Relaxed point defects in TiSi17N24 (Pm)

Each is one defect in a periodic cell, named by the atoms that it adds and removes. Nearby atoms may have rearranged, and its site needn't be the most stable one. Unless it was free, the lattice is the bulk crystal's, which may come from another functional.

One interstitial N atom (N73Si51Ti3, charge -2, atomic moments summing to 0.7 μB), loosely relaxed in r2SCAN:
127
Lattice="0 -8.7553 0 -6.6109 0 -11.4376 6.6739 0 -11.474" pbc="T T T"
N -0.161 -8.71 -20.636
N -0.161 -2.987 -20.636
Si -1.13 -7.302 -20.504
N -0.154 -5.848 -20.508
Si -1.13 -4.394 -20.504
Si -1.038 -1.471 -20.273
N -0.007 -1.47 -18.568
Ti 1.183 -5.847 -17.727
N 0.038 -7.298 -17.634
N 0.038 -4.397 -17.633
Ti 1.08 -2.845 -17.641
Ti 1.08 -0.095 -17.641
Si -1.665 -7.31 -17.511
Si -1.665 -4.386 -17.511
Si -1.446 -1.47 -17.462
N -2.139 -8.753 -16.705
N -2.135 -5.848 -16.688
N -2.139 -2.944 -16.705
N 0.156 -1.471 -16.491
N 2.34 -5.848 -16.204
N 2.407 -2.938 -16.22
N 2.406 -0.004 -16.22
Si 2.812 -7.312 -15.433
Si 2.813 -4.385 -15.433
Si 2.805 -1.471 -15.432
Si -2.716 -5.848 -15.066
Si -2.704 -2.927 -15.088
Si -2.704 -0.013 -15.088
N -2.177 -7.308 -14.273
N -2.177 -4.388 -14.274
N -2.182 -1.47 -14.276
N 2.04 -7.309 -13.872
N 2.04 -4.388 -13.872
N 2.051 -1.471 -13.864
Si 5.18 -7.311 -13.652
Si 5.18 -4.385 -13.651
Si 5.184 -1.47 -13.654
Si 1.557 -5.848 -13.07
Si 1.574 -2.927 -13.055
Si 1.574 -0.014 -13.055
Si -1.133 -7.31 -12.88
N -0.18 -5.848 -12.926
Si -1.134 -4.386 -12.88
N -0.172 -2.93 -12.913
Si -1.135 -1.47 -12.883
N -0.172 -0.012 -12.913
N 4.71 -5.848 -12.828
N 4.72 -2.926 -12.813
N 4.72 -0.014 -12.813
N -4.366 -5.848 -12.503
N -4.37 -2.928 -12.493
N -4.371 -0.012 -12.493
Si -3.888 -7.307 -11.685
Si -3.888 -4.388 -11.685
Si -3.897 -1.47 -11.671
N -2.165 -7.307 -11.481
N 2.23 -5.848 -11.48
N -2.165 -4.388 -11.481
N 2.257 -2.924 -11.465
N -2.169 -1.469 -11.479
N 2.257 -0.016 -11.465
Si 3.947 -5.849 -11.265
Si 3.99 -2.904 -11.217
Si 3.991 -0.038 -11.216
N 4.429 -7.292 -10.448
N 4.429 -4.405 -10.448
N 4.475 -1.471 -10.376
N -4.641 -7.301 -10.133
N 0.245 -7.31 -10.115
Si 1.182 -5.848 -10.111
N -4.641 -4.394 -10.133
N 0.245 -4.387 -10.115
Si 1.19 -2.927 -10.108
N -4.652 -1.47 -10.117
N 0.242 -1.471 -10.109
Si 1.191 -0.014 -10.108
Si -1.473 -7.312 -9.89
Si -1.473 -4.385 -9.889
Si -1.478 -1.471 -9.884
Si -5.086 -5.848 -9.29
Si -5.097 -2.939 -9.266
Si -5.097 -0.001 -9.266
N -1.88 -5.848 -9.048
N -1.9 -2.931 -9.041
N -1.9 -0.01 -9.041
N 2.149 -5.848 -8.677
N 2.135 -2.932 -8.666
N 2.136 -0.01 -8.666
Si 2.661 -7.312 -7.884
Si 2.66 -4.385 -7.884
Si 2.647 -1.471 -7.856
N -4.318 -5.847 -7.761
N -4.354 -8.75 -7.721
N 4.383 -7.297 -7.706
N 4.382 -4.398 -7.706
N -4.354 -2.943 -7.721
N 4.317 -1.47 -7.629
Si -2.629 -5.848 -7.471
Si -2.67 -2.931 -7.459
Si -2.67 -0.01 -7.459
N -2.148 -7.304 -6.635
N -2.148 -4.392 -6.635
N -2.154 -1.471 -6.636
N 1.953 -7.306 -6.284
N 1.952 -4.39 -6.285
N 1.901 -1.471 -6.281
Si 1.517 -5.848 -5.436
Si 1.514 -2.928 -5.431
Si 1.514 -0.013 -5.431
Si -1.158 -7.307 -5.2
N -0.206 -5.848 -5.233
Si -1.158 -4.39 -5.2
N -0.212 -2.935 -5.223
Si -1.16 -1.471 -5.202
N -0.212 -0.007 -5.223
N -2.143 -7.294 -3.773
N 2.175 -5.847 -3.826
N -2.143 -4.401 -3.773
N 2.18 -2.933 -3.825
N -2.139 -1.47 -3.772
N 2.18 -0.006 -3.826
N 0.232 -7.308 -2.351
Si 1.17 -5.848 -2.424
N 0.232 -4.388 -2.351
Si 1.177 -2.929 -2.423
N 0.237 -1.47 -2.355
Si 1.176 -0.012 -2.423

One interstitial Ti atom (N72Si51Ti4, charge +4), loosely relaxed in r2SCAN:
127
Lattice="0 -8.7553 0 -6.6109 0 -11.4376 6.6739 0 -11.474" pbc="T T T"
Si -1.127 -7.292 -20.422
N -0.14 -5.827 -20.364
Si -1.109 -4.378 -20.422
Si -1.11 -1.452 -20.422
N -0.142 -0.003 -20.364
N -0.097 -2.915 -20.292
Ti 1.227 -2.906 -17.959
Ti 1.149 -8.747 -17.702
Ti 1.152 -5.824 -17.71
N 0.034 -7.284 -17.628
Si -1.688 -7.288 -17.49
Si -1.705 -4.406 -17.453
Si -1.706 -1.415 -17.452
N 0.04 -4.253 -17.22
N 0.037 -1.56 -17.214
N -2.135 -8.726 -16.654
N -2.131 -5.85 -16.653
N -2.031 -2.911 -16.544
N 2.319 -8.739 -16.236
N 2.318 -5.842 -16.238
N 2.126 -2.913 -16.196
Si 2.804 -4.395 -15.455
Ti -0.056 -2.908 -15.539
Si 2.804 -1.432 -15.454
Si 2.812 -7.29 -15.43
Si -2.72 -8.722 -15.033
Si -2.719 -5.857 -15.034
Si -2.831 -2.913 -14.956
N -2.057 -4.352 -14.319
N -2.057 -1.473 -14.321
N -2.153 -7.29 -14.24
N 2.039 -7.291 -13.884
N 1.954 -4.362 -13.934
N 1.954 -1.466 -13.933
Si 5.175 -7.293 -13.673
Si 5.162 -4.375 -13.672
Si 5.163 -1.456 -13.672
N -0.144 -2.913 -13.077
Si 1.577 -8.732 -13.044
Si 1.577 -5.85 -13.044
Si 1.641 -2.914 -13.013
N -0.156 -8.746 -12.884
N -0.156 -5.837 -12.884
N 4.69 -5.83 -12.856
N 4.667 -2.916 -12.857
N 4.69 -0.001 -12.856
Si -1.12 -7.291 -12.834
Si -1.109 -4.401 -12.829
Si -1.11 -1.426 -12.83
N -4.335 -8.754 -12.514
N -4.335 -5.836 -12.513
N -4.314 -2.917 -12.548
Si -3.874 -7.295 -11.684
Si -3.876 -4.382 -11.704
Si -3.876 -1.452 -11.704
N -2.158 -7.294 -11.451
N 2.297 -5.82 -11.473
N -2.152 -4.362 -11.471
N -2.152 -1.47 -11.471
N 2.297 -0.01 -11.473
N 2.297 -2.915 -11.447
Si 4.023 -8.752 -11.254
Si 4.023 -5.835 -11.254
Si 4.027 -2.915 -11.242
N 4.541 -7.293 -10.444
N 4.548 -4.368 -10.43
N 4.547 -1.463 -10.43
N -4.705 -4.387 -10.174
N -4.704 -1.45 -10.173
Si 1.223 -8.752 -10.111
N -4.688 -7.297 -10.133
N 0.279 -7.293 -10.107
Si 1.223 -5.834 -10.112
N 0.281 -4.373 -10.144
Si 1.217 -2.915 -10.085
N 0.28 -1.458 -10.144
Si -1.441 -7.294 -9.873
Si -1.43 -4.383 -9.887
Si -1.431 -1.45 -9.886
Si -5.073 -2.919 -9.353
Si -5.098 -8.754 -9.285
Si -5.097 -5.84 -9.285
N -1.815 -2.917 -9.052
N -1.877 -5.829 -9.039
N -1.88 -0.004 -9.039
N 2.185 -5.826 -8.669
N 2.196 -2.915 -8.659
N 2.185 -0.005 -8.669
Si 2.643 -7.293 -7.862
Si 2.667 -4.378 -7.859
N -4.235 -2.93 -7.86
Si 2.667 -1.453 -7.858
N 4.367 -7.292 -7.666
N -4.339 -5.815 -7.728
N -4.345 -0.043 -7.722
N 4.409 -4.362 -7.636
N 4.409 -1.468 -7.635
Si -2.614 -5.837 -7.466
Si -2.538 -2.92 -7.495
Si -2.617 -0.004 -7.465
N -2.167 -7.298 -6.634
N -2.172 -4.374 -6.626
N -2.174 -1.466 -6.625
N 1.969 -7.293 -6.257
N 2.013 -4.369 -6.245
N 2.013 -1.462 -6.244
Si 1.527 -8.752 -5.412
Si 1.527 -5.834 -5.412
Si 1.5 -2.916 -5.438
N -0.212 -2.918 -5.254
Si -1.144 -7.295 -5.215
N -0.2 -5.83 -5.236
Si -1.148 -4.379 -5.216
Si -1.147 -1.456 -5.215
N -0.201 -0.005 -5.236
N -2.154 -7.293 -3.802
N 2.186 -5.819 -3.799
N -2.179 -4.35 -3.81
N 2.13 -2.915 -3.814
N -2.179 -1.481 -3.81
N 2.186 -0.011 -3.798
Si 1.159 -8.751 -2.407
Si 1.16 -5.837 -2.407
Si 1.125 -2.916 -2.405
N 0.225 -7.294 -2.346
N 0.21 -4.378 -2.344
N 0.21 -1.455 -2.344

One interstitial Ti atom (N72Si51Ti4, charge +3, atomic moments summing to 0.9 μB), loosely relaxed in r2SCAN:
127
Lattice="0 -8.7553 0 -6.6109 0 -11.4376 6.6739 0 -11.474" pbc="T T T"
Si -1.123 -7.293 -20.423
N -0.14 -5.829 -20.376
Si -1.108 -4.378 -20.427
Si -1.109 -1.452 -20.427
N -0.141 -0.002 -20.376
N -0.098 -2.915 -20.305
Ti 1.193 -2.914 -17.963
Ti 1.157 -8.753 -17.704
Ti 1.16 -5.83 -17.708
N 0.037 -7.29 -17.622
Si -1.68 -7.291 -17.485
Si -1.708 -4.411 -17.473
Si -1.709 -1.416 -17.473
N 0.028 -4.286 -17.335
N 0.026 -1.543 -17.327
N -2.138 -8.733 -16.657
N -2.137 -5.849 -16.656
N -2.047 -2.913 -16.565
N 2.314 -8.744 -16.222
N 2.314 -5.839 -16.222
N 2.13 -2.913 -16.185
Ti -0.094 -2.928 -15.58
Si 2.806 -7.292 -15.422
Si 2.794 -4.382 -15.442
Si 2.795 -1.445 -15.44
Si -2.716 -8.731 -15.032
Si -2.716 -5.852 -15.032
Si -2.825 -2.914 -14.961
N -2.074 -4.352 -14.306
N -2.069 -1.475 -14.309
N -2.15 -7.291 -14.245
N 2.048 -7.291 -13.868
N 2.005 -4.367 -13.893
N 2.008 -1.461 -13.89
Si 5.176 -7.293 -13.671
Si 5.161 -4.375 -13.672
Si 5.162 -1.455 -13.672
Si 1.59 -8.74 -13.036
Si 1.589 -5.843 -13.037
N -0.134 -2.914 -13.015
Si 1.641 -2.914 -13.006
N -0.149 -8.747 -12.886
N -0.15 -5.836 -12.885
N 4.699 -8.754 -12.849
Si -1.113 -7.292 -12.839
N 4.698 -5.831 -12.849
Si -1.102 -4.393 -12.83
N 4.683 -2.915 -12.849
Si -1.1 -1.435 -12.83
N -4.337 -8.752 -12.514
N -4.337 -5.835 -12.513
N -4.321 -2.916 -12.542
Si -3.873 -7.294 -11.686
Si -3.875 -4.381 -11.704
Si -3.875 -1.451 -11.703
N -2.156 -7.293 -11.457
N 2.298 -5.826 -11.459
N -2.153 -4.364 -11.471
N -2.152 -1.467 -11.472
N 2.299 -0.003 -11.459
N 2.301 -2.915 -11.435
Si 4.023 -8.751 -11.25
Si 4.023 -5.834 -11.251
Si 4.028 -2.915 -11.242
N 4.538 -7.293 -10.44
N 4.547 -4.369 -10.432
N 4.547 -1.462 -10.432
N -4.701 -4.385 -10.174
N -4.701 -1.448 -10.173
Si 1.22 -8.75 -10.107
N -4.686 -7.295 -10.138
N 0.276 -7.293 -10.105
Si 1.22 -5.835 -10.107
N 0.279 -4.375 -10.134
Si 1.214 -2.915 -10.086
N 0.279 -1.455 -10.133
Si -1.444 -7.293 -9.876
Si -1.432 -4.381 -9.886
Si -1.432 -1.45 -9.887
Si -5.093 -8.751 -9.283
Si -5.093 -5.838 -9.284
Si -5.064 -2.917 -9.345
N -1.818 -2.915 -9.052
N -1.878 -5.83 -9.041
N -1.879 -0.002 -9.041
N 2.178 -5.829 -8.662
N 2.181 -2.915 -8.655
N 2.178 -0.001 -8.662
Si 2.647 -7.293 -7.857
Si 2.658 -4.377 -7.86
N -4.234 -2.923 -7.854
Si 2.658 -1.453 -7.86
N 4.372 -7.293 -7.664
N -4.335 -5.817 -7.733
N 4.395 -4.364 -7.652
N 4.395 -1.467 -7.652
N -4.338 -0.027 -7.731
Si -2.617 -5.834 -7.467
Si -2.548 -2.918 -7.493
Si -2.619 -0.001 -7.467
N -2.162 -7.295 -6.634
N -2.164 -4.373 -6.628
N -2.165 -1.462 -6.628
N 1.966 -7.293 -6.256
N 2.005 -4.369 -6.246
N 2.006 -1.461 -6.245
Si 1.525 -8.752 -5.41
Si 1.525 -5.834 -5.41
Si 1.498 -2.915 -5.435
N -0.213 -2.916 -5.251
Si -1.147 -7.294 -5.211
N -0.201 -5.829 -5.231
Si -1.152 -4.377 -5.211
Si -1.152 -1.455 -5.211
N -0.202 -0.003 -5.231
N -2.156 -7.292 -3.798
N 2.187 -5.82 -3.8
N -2.178 -4.351 -3.807
N 2.131 -2.915 -3.813
N -2.178 -1.479 -3.806
N 2.187 -0.01 -3.799
Si 1.161 -8.751 -2.409
Si 1.161 -5.835 -2.409
Si 1.127 -2.915 -2.403
N 0.227 -7.293 -2.348
N 0.211 -4.378 -2.346
N 0.211 -1.453 -2.346

One interstitial Si atom (N72Si52Ti3, charge +4), loosely relaxed in r2SCAN:
127
Lattice="0 -8.7553 0 -6.6109 0 -11.4376 6.6739 0 -11.474" pbc="T T T"
Si -1.142 -7.29 -20.42
N -0.153 -5.838 -20.39
Si -1.128 -4.383 -20.444
N -0.144 -2.93 -20.435
Si -1.121 -1.476 -20.442
N -0.15 -0.007 -20.329
Ti 2.226 -1.922 -18.035
Ti 1.025 -8.476 -17.67
Ti 1.234 -5.61 -17.743
N -0.004 -7.01 -17.59
Si -1.723 -7.194 -17.458
Si -1.68 -4.385 -17.49
N 0.034 -4.204 -17.499
N 0.166 -1.434 -17.492
Si -1.644 -1.323 -17.5
N -2.048 -8.68 -16.621
N -2.172 -5.765 -16.623
Si 0.216 -2.868 -16.536
N -1.762 -2.827 -16.488
N 2.25 -8.745 -16.227
N 2.31 -5.804 -16.213
N 1.996 -2.852 -16.122
Si 2.782 -7.265 -15.405
Si 2.753 -4.374 -15.375
N 4.462 -4.332 -15.279
Si 2.729 -1.385 -15.297
N 4.434 -1.491 -15.249
Si -2.73 -8.711 -15.001
Si -2.756 -5.805 -14.987
Si -2.724 -2.876 -14.931
N -2.187 -7.26 -14.23
N -2.178 -4.351 -14.225
N -2.18 -1.408 -14.214
N 2.024 -7.284 -13.862
N 2.013 -4.356 -13.84
N 2.002 -1.429 -13.789
Si 5.163 -7.31 -13.659
Si 5.159 -4.38 -13.66
Si 5.164 -1.474 -13.638
Si 1.557 -8.713 -12.986
Si 1.565 -5.831 -13.019
Si 1.564 -2.908 -12.981
N -0.174 -8.73 -12.866
N -0.17 -5.826 -12.877
N -0.175 -2.901 -12.916
Si -1.135 -7.278 -12.841
N 4.697 -5.844 -12.848
Si -1.12 -4.374 -12.843
N 4.697 -2.929 -12.826
Si -1.122 -1.429 -12.832
N 4.698 -0.014 -12.833
N -4.391 -5.877 -12.489
N -4.374 -2.947 -12.509
N -4.393 -0.031 -12.49
Si -3.899 -7.333 -11.682
Si -3.89 -4.417 -11.708
Si -3.892 -1.487 -11.701
N 2.284 -5.853 -11.451
N -2.173 -4.398 -11.468
N -2.176 -1.476 -11.457
N 2.284 -8.741 -11.429
N -2.181 -7.319 -11.45
N 2.282 -2.922 -11.426
Si 4.004 -5.848 -11.25
Si 4.002 -2.929 -11.234
Si 4.003 -0.004 -11.239
N 4.528 -7.304 -10.432
N 4.504 -4.39 -10.428
N 4.513 -1.464 -10.424
N -4.701 -4.441 -10.163
N -4.685 -7.359 -10.106
N 0.266 -7.32 -10.082
Si 1.22 -5.864 -10.096
N 0.287 -4.406 -10.119
Si 1.213 -2.936 -10.078
N -4.692 -1.503 -10.135
N 0.279 -1.47 -10.106
Si 1.218 -0.013 -10.08
Si -1.445 -7.325 -9.89
Si -1.414 -4.441 -9.928
Si -1.424 -1.478 -9.917
Si -5.14 -2.987 -9.376
Si -5.114 -5.886 -9.295
Si -5.128 -0.057 -9.298
N -1.767 -2.959 -9.084
N -1.866 -5.869 -9.043
N -1.886 -0.048 -9.029
N 2.172 -5.854 -8.651
N 2.175 -2.932 -8.641
N 2.179 -0.023 -8.641
Si 2.643 -4.398 -7.854
N -4.196 -3.069 -7.859
Si 2.661 -1.477 -7.85
Si 2.638 -7.312 -7.847
N -4.311 -5.937 -7.762
N -4.367 -0.203 -7.674
N 4.366 -7.29 -7.644
N 4.379 -4.36 -7.648
Si -2.422 -3.084 -7.568
N 4.404 -1.474 -7.64
Si -2.606 -5.917 -7.49
Si -2.598 -0.03 -7.487
N -2.182 -7.365 -6.624
N -2.136 -4.467 -6.633
N -2.331 -1.582 -6.582
N 1.959 -7.319 -6.244
N 1.982 -4.392 -6.242
N 2.017 -1.485 -6.233
Si 1.518 -5.86 -5.398
Si 1.512 -2.938 -5.422
Si 1.512 -0.026 -5.411
N -0.229 -2.948 -5.254
N -0.24 -0.067 -5.266
Si -1.161 -7.34 -5.193
N -0.218 -5.882 -5.221
Si -1.154 -4.43 -5.181
Si -1.178 -1.511 -5.135
N -2.183 -7.318 -3.796
N 2.157 -5.837 -3.793
N 2.207 -2.921 -3.834
N 2.174 -0.004 -3.814
N 0.204 -7.321 -2.373
Si 1.136 -5.862 -2.409
N 0.203 -4.39 -2.391
Si 1.157 -2.94 -2.434
N 0.205 -1.483 -2.405
Si 1.15 -0.018 -2.419

One interstitial Si atom (N72Si52Ti3, charge +2), loosely relaxed in r2SCAN:
127
Lattice="0 -8.7553 0 -6.6109 0 -11.4376 6.6739 0 -11.474" pbc="T T T"
Si -1.122 -7.295 -20.421
N -0.136 -5.832 -20.393
Si -1.133 -4.411 -20.438
Si -1.133 -1.425 -20.438
N -0.136 -0.003 -20.393
N -0.078 -2.918 -20.317
Ti 0.865 -2.918 -18.453
Ti 1.175 -5.8 -17.686
Ti 1.176 -0.036 -17.688
N 0.07 -7.296 -17.626
Si -1.649 -7.295 -17.461
Si -1.739 -4.385 -17.429
Si -1.74 -1.45 -17.431
N 0.038 -4.236 -17.303
N 0.038 -1.599 -17.304
N -2.117 -8.74 -16.636
N -2.117 -5.85 -16.636
N -2.222 -2.917 -16.65
N 2.159 -2.918 -16.256
N 2.318 -8.751 -16.214
N 2.319 -5.839 -16.214
Si 0.331 -2.914 -15.976
Si 2.799 -7.295 -15.41
Si 2.795 -4.368 -15.443
Si 2.796 -1.467 -15.443
Si -2.73 -8.748 -15.008
Si -2.73 -5.843 -15.008
Si -2.768 -2.917 -14.989
N -2.17 -7.295 -14.238
N -2.179 -4.374 -14.239
N -2.18 -1.46 -14.239
N 2.049 -7.295 -13.861
N 2.045 -4.371 -13.874
N 2.045 -1.464 -13.874
Si 5.176 -7.295 -13.673
Si 5.164 -4.375 -13.678
Si 5.165 -1.46 -13.678
Si 1.586 -5.836 -13.041
Si 1.587 -2.918 -13.026
Si 1.586 0.001 -13.041
Si -1.11 -7.295 -12.854
N -0.152 -5.834 -12.896
Si -1.108 -4.377 -12.852
Si -1.108 -1.459 -12.852
N -0.152 -0.001 -12.896
N 4.706 -5.834 -12.848
N -0.15 -2.918 -12.841
N 4.704 -2.918 -12.845
N 4.706 -0.001 -12.848
N -4.358 -8.744 -12.525
N -4.358 -5.846 -12.525
N -4.361 -2.918 -12.517
Si -3.874 -7.295 -11.703
Si -3.861 -4.391 -11.741
Si -3.861 -1.444 -11.741
N -2.157 -7.295 -11.466
N 2.293 -5.831 -11.454
N -2.156 -4.381 -11.472
N -2.156 -1.454 -11.471
N 2.293 -0.004 -11.454
N 2.291 -2.918 -11.447
Si 4.014 -8.751 -11.259
Si 4.014 -5.839 -11.258
Si 4.007 -2.918 -11.261
N 4.537 -7.295 -10.438
N 4.544 -4.367 -10.44
N 4.544 -1.469 -10.441
N -4.691 -4.405 -10.202
N -4.692 -1.43 -10.202
Si 1.22 -8.753 -10.098
N -4.681 -7.295 -10.145
N 0.275 -7.295 -10.089
Si 1.22 -5.838 -10.098
N 0.28 -4.383 -10.093
Si 1.213 -2.918 -10.095
N 0.281 -1.453 -10.093
Si -1.45 -7.295 -9.884
Si -1.438 -4.384 -9.895
Si -1.437 -1.452 -9.895
Si -4.991 -2.918 -9.434
Si -5.082 -8.748 -9.292
Si -5.081 -5.843 -9.291
N -1.832 -2.918 -9.058
N -1.886 -5.834 -9.045
N -1.886 -0.002 -9.045
N 2.208 -5.835 -8.671
N 2.209 -2.918 -8.669
N 2.207 0 -8.671
Si 2.668 -7.295 -7.857
Si 2.664 -4.379 -7.861
N -4.229 -2.918 -7.886
Si 2.664 -1.457 -7.862
N -4.34 -5.81 -7.738
N -4.34 -0.025 -7.738
N 4.392 -7.296 -7.648
N 4.412 -4.374 -7.643
N 4.412 -1.461 -7.644
Si -2.62 -5.833 -7.473
Si -2.55 -2.918 -7.491
Si -2.62 -0.002 -7.473
N -2.173 -7.296 -6.637
N -2.161 -4.373 -6.638
N -2.161 -1.462 -6.638
N 1.961 -7.295 -6.272
N 1.977 -4.38 -6.267
N 1.977 -1.455 -6.267
Si 1.513 -8.751 -5.423
Si 1.514 -5.84 -5.423
Si 1.518 -2.917 -5.424
N -0.207 -2.918 -5.256
Si -1.159 -7.295 -5.213
N -0.213 -5.835 -5.24
Si -1.151 -4.375 -5.216
Si -1.15 -1.46 -5.216
N -0.214 0 -5.241
N -2.163 -7.295 -3.796
N 2.175 -5.834 -3.822
N -2.174 -4.35 -3.812
N 2.149 -2.917 -3.81
N -2.174 -1.485 -3.811
N 2.174 -0.001 -3.821
Si 1.155 -8.752 -2.43
N 0.22 -7.295 -2.365
Si 1.155 -5.838 -2.431
N 0.211 -4.381 -2.363
Si 1.139 -2.918 -2.419
N 0.211 -1.455 -2.362

One interstitial Si atom (N72Si52Ti3, charge +3, atomic moments summing to 0.6 μB), loosely relaxed in r2SCAN:
127
Lattice="0 -8.7553 0 -6.6109 0 -11.4376 6.6739 0 -11.474" pbc="T T T"
Si -1.147 -4.417 -20.461
Si -1.147 -1.417 -20.461
Si -1.124 -7.295 -20.424
N -0.138 -5.826 -20.396
N -0.092 -2.917 -20.375
N -0.137 -0.009 -20.396
Ti 0.775 -2.917 -18.568
Ti 1.198 -5.812 -17.69
Ti 1.198 -0.022 -17.69
N 0.081 -7.294 -17.633
Si -1.642 -7.295 -17.461
Si -1.742 -4.405 -17.434
Si -1.741 -1.43 -17.435
N 0.046 -4.239 -17.333
N 0.046 -1.595 -17.333
N -2.099 -8.735 -16.626
N -2.099 -5.855 -16.626
N -2.083 -2.917 -16.58
N 2.315 -8.75 -16.205
N 2.315 -5.84 -16.205
N 2.102 -2.918 -16.185
Si 0.315 -2.917 -16.096
Si 2.802 -7.295 -15.399
Si 2.789 -4.377 -15.418
Si 2.788 -1.458 -15.418
Si -2.731 -8.743 -15.001
Si -2.731 -5.847 -15
Si -2.769 -2.918 -14.953
N -2.17 -7.295 -14.232
N -2.172 -4.38 -14.234
N -2.172 -1.455 -14.235
N 2.052 -7.295 -13.853
N 2.04 -4.378 -13.86
N 2.04 -1.457 -13.86
Si 5.177 -7.295 -13.672
Si 5.165 -4.375 -13.676
Si 5.165 -1.46 -13.676
Si 1.585 -8.749 -13.03
Si 1.585 -5.841 -13.03
Si 1.594 -2.918 -13.021
N -0.151 -8.753 -12.891
N -0.151 -5.838 -12.891
Si -1.103 -4.385 -12.851
N -0.149 -2.918 -12.912
Si -1.103 -1.45 -12.851
Si -1.111 -7.295 -12.847
N 4.702 -5.834 -12.849
N 4.697 -2.918 -12.847
N 4.702 -0.001 -12.849
N -4.353 -8.745 -12.526
N -4.353 -5.846 -12.526
N -4.349 -2.918 -12.524
Si -3.872 -7.295 -11.706
Si -3.85 -4.393 -11.749
Si -3.85 -1.443 -11.749
N -2.158 -7.296 -11.461
N -2.147 -4.377 -11.472
N -2.147 -1.459 -11.472
N 2.286 -5.835 -11.446
N 2.283 -2.918 -11.442
N 2.287 0 -11.446
Si 4.006 -8.747 -11.262
Si 4.006 -5.844 -11.263
Si 3.998 -2.918 -11.266
N 4.536 -7.295 -10.438
N 4.528 -4.37 -10.447
N 4.527 -1.465 -10.447
N -4.673 -4.409 -10.202
N -4.673 -1.427 -10.202
Si 1.217 -8.753 -10.089
N -4.684 -7.295 -10.149
N 0.274 -7.295 -10.079
Si 1.217 -5.838 -10.089
N 0.277 -4.378 -10.087
Si 1.212 -2.918 -10.086
N 0.277 -1.457 -10.087
Si -1.449 -7.295 -9.882
Si -1.441 -4.384 -9.891
Si -1.441 -1.452 -9.892
Si -4.987 -2.918 -9.467
Si -5.083 -8.745 -9.299
Si -5.083 -5.845 -9.299
N -1.867 -2.918 -9.057
N -1.889 -5.834 -9.044
N -1.888 -0.002 -9.044
N 2.206 -5.834 -8.66
N 2.207 -2.918 -8.661
N 2.206 -0.002 -8.66
Si 2.664 -4.378 -7.858
N -4.269 -2.918 -7.865
Si 2.664 -1.458 -7.858
Si 2.667 -7.295 -7.85
N -4.341 -5.809 -7.742
N -4.341 -0.026 -7.742
N 4.397 -7.295 -7.645
N 4.418 -4.365 -7.644
N 4.418 -1.47 -7.644
Si -2.616 -5.834 -7.474
Si -2.56 -2.918 -7.482
Si -2.616 -0.001 -7.474
N -2.18 -7.295 -6.635
N -2.183 -4.372 -6.63
N -2.183 -1.463 -6.63
N 1.97 -7.295 -6.261
N 2.015 -4.374 -6.247
N 2.015 -1.461 -6.247
Si 1.519 -8.751 -5.418
Si 1.519 -5.839 -5.418
Si 1.516 -2.918 -5.418
N -0.211 -5.831 -5.252
N -0.208 -2.918 -5.264
N -0.212 -0.004 -5.252
Si -1.157 -7.295 -5.216
Si -1.156 -4.375 -5.215
Si -1.156 -1.46 -5.215
N -2.159 -7.295 -3.798
N 2.177 -5.834 -3.818
N -2.182 -4.346 -3.811
N 2.159 -2.918 -3.811
N -2.182 -1.49 -3.811
N 2.177 -0.001 -3.818
Si 1.155 -8.752 -2.428
N 0.22 -7.295 -2.365
Si 1.155 -5.839 -2.428
N 0.212 -4.379 -2.365
Si 1.14 -2.918 -2.419
N 0.212 -1.456 -2.365
